Relaxed surfaces of Ti9Sn4O26 (I41/amd)

Miller indices refer to the conventional cell with roughly a = 3.9 Å, c = 128.8 Å. A slab's termination, or an adsorbate's site, needn't be the most stable one. Unless it was free, the lattice is the bulk crystal's, which may come from another functional.

A (001) slab (52 O, 8 Sn and 18 Ti atoms), relaxed in r2SCAN with the first 66 atoms held:
78
Lattice="3.8245 0 0 0 3.8245 0 0 0 77.8554" pbc="T T F"
O 1.912 0 12.454
Ti 0 0 12.841
O 0 1.912 13.284
O 0 0 14.852
Sn 0 1.912 15.421
O 1.912 1.912 15.991
O 0 1.912 17.559
Ti 1.912 1.912 18.002
O 1.912 0 18.389
O 1.912 1.912 19.956
Ti 1.912 0 20.343
O 0 0 20.786
O 1.912 0 22.353
Sn 0 0 22.923
O 0 1.912 23.492
O 0 0 25.06
Ti 0 1.912 25.501
O 1.912 1.912 25.886
O 0 1.912 27.464
Ti 1.912 1.912 27.851
O 1.912 0 28.239
O 1.912 1.912 29.817
Ti 1.912 0 30.202
O 0 0 30.643
O 1.912 0 32.211
Sn 0 0 32.78
O 0 1.912 33.35
O 0 0 34.917
Ti 0 1.912 35.36
O 1.912 1.912 35.747
O 0 1.912 37.314
Ti 1.912 1.912 37.701
O 1.912 0 38.144
O 1.912 1.912 39.711
Sn 1.912 0 40.281
O 0 0 40.851
O 1.912 0 42.418
Ti 0 0 42.862
O 0 1.912 43.249
O 0 0 44.816
Ti 0 1.912 45.202
O 1.912 1.912 45.646
O 0 1.912 47.213
Sn 1.912 1.912 47.783
O 1.912 0 48.353
O 1.912 1.912 49.92
Ti 1.912 0 50.363
O 0 0 50.75
O 1.912 0 52.317
Ti 0 0 52.704
O 0 1.912 53.147
O 0 0 54.714
Sn 0 1.912 55.284
O 1.912 1.912 55.854
O 0 1.912 57.421
Ti 1.912 1.912 57.863
O 1.912 0 58.247
O 1.912 1.912 59.825
Ti 1.912 0 60.213
O 0 0 60.6
O 1.912 0 62.178
Ti 0 0 62.563
O 0 1.912 63.004
O 0 0 64.572
Sn 0 1.912 65.141
O 1.912 1.912 65.711
O 3.819 1.915 7.266
Sn 1.907 1.916 7.931
O 1.91 0.003 8.485
O 1.91 1.915 10.062
Ti 1.913 0.013 10.502
O 3.824 0.004 10.89
O 3.811 1.899 67.276
Ti 1.971 1.899 67.728
O 1.814 3.813 68.098
O 2.087 1.9 69.666
Ti 1.841 3.812 70.003
O 0.198 3.813 70.549

A (001) slab (52 O, 8 Sn and 18 Ti atoms), relaxed in r2SCAN:
78
Lattice="3.8245 0 0 0 3.8245 0 0 0 77.8556" pbc="T T F"
O 0.228 1.906 7.187
Ti 1.869 1.906 7.747
O 2.07 3.818 8.16
O 1.817 1.906 9.713
Sn 1.91 3.818 10.274
O 3.814 3.818 10.852
O 1.901 3.815 12.412
Ti 0.009 3.815 12.86
O 3.809 1.904 13.248
O 0 3.816 14.814
Ti 3.803 1.905 15.202
O 1.908 1.904 15.646
O 3.818 1.902 17.213
Sn 1.905 1.901 17.783
O 1.906 3.813 18.354
O 1.911 1.901 19.921
Ti 1.913 3.814 20.363
O 3.822 3.813 20.749
O 1.91 3.813 22.327
Ti 3.821 3.812 22.715
O 3.823 1.901 23.104
O 3.824 3.813 24.681
Ti 0.002 1.9 25.067
O 1.912 1.901 25.51
O 3.824 1.902 27.076
Sn 1.912 1.902 27.647
O 1.912 3.814 28.217
O 1.913 1.902 29.784
Ti 1.913 3.814 30.228
O 0.001 3.815 30.616
O 1.913 3.814 32.182
Ti 0 3.816 32.57
O 0 1.902 33.014
O 0.002 3.815 34.581
Sn 0.002 1.903 35.152
O 1.914 1.903 35.722
O 0.002 1.904 37.289
Ti 1.915 1.904 37.733
O 1.915 3.816 38.121
O 1.915 1.904 39.687
Ti 1.915 3.816 40.075
O 0.002 3.816 40.519
O 1.914 3.817 42.086
Sn 0.002 3.817 42.656
O 0.002 1.905 43.227
O 0 3.817 44.794
Ti 0 1.903 45.238
O 1.913 1.905 45.626
O 0.001 1.905 47.192
Ti 1.913 1.906 47.58
O 1.913 3.818 48.024
O 1.912 1.905 49.591
Sn 1.912 3.818 50.161
O 3.824 3.818 50.732
O 1.912 3.819 52.298
Ti 0.002 3.819 52.741
O 3.824 1.907 53.127
O 3.823 3.819 54.704
Ti 3.821 1.908 55.093
O 1.91 1.907 55.481
O 3.822 1.906 57.059
Ti 1.913 1.906 57.445
O 1.911 3.818 57.887
O 1.906 1.906 59.454
Sn 1.905 3.818 60.024
O 3.818 3.818 60.595
O 1.908 3.815 62.162
Ti 3.803 3.814 62.606
O 0 1.904 62.994
O 3.809 3.816 64.56
Ti 0.009 1.905 64.948
O 1.901 1.904 65.396
O 3.814 1.901 66.956
Sn 1.91 1.901 67.534
O 1.817 3.814 68.095
O 2.07 1.901 69.648
Ti 1.869 3.813 70.061
O 0.228 3.814 70.621
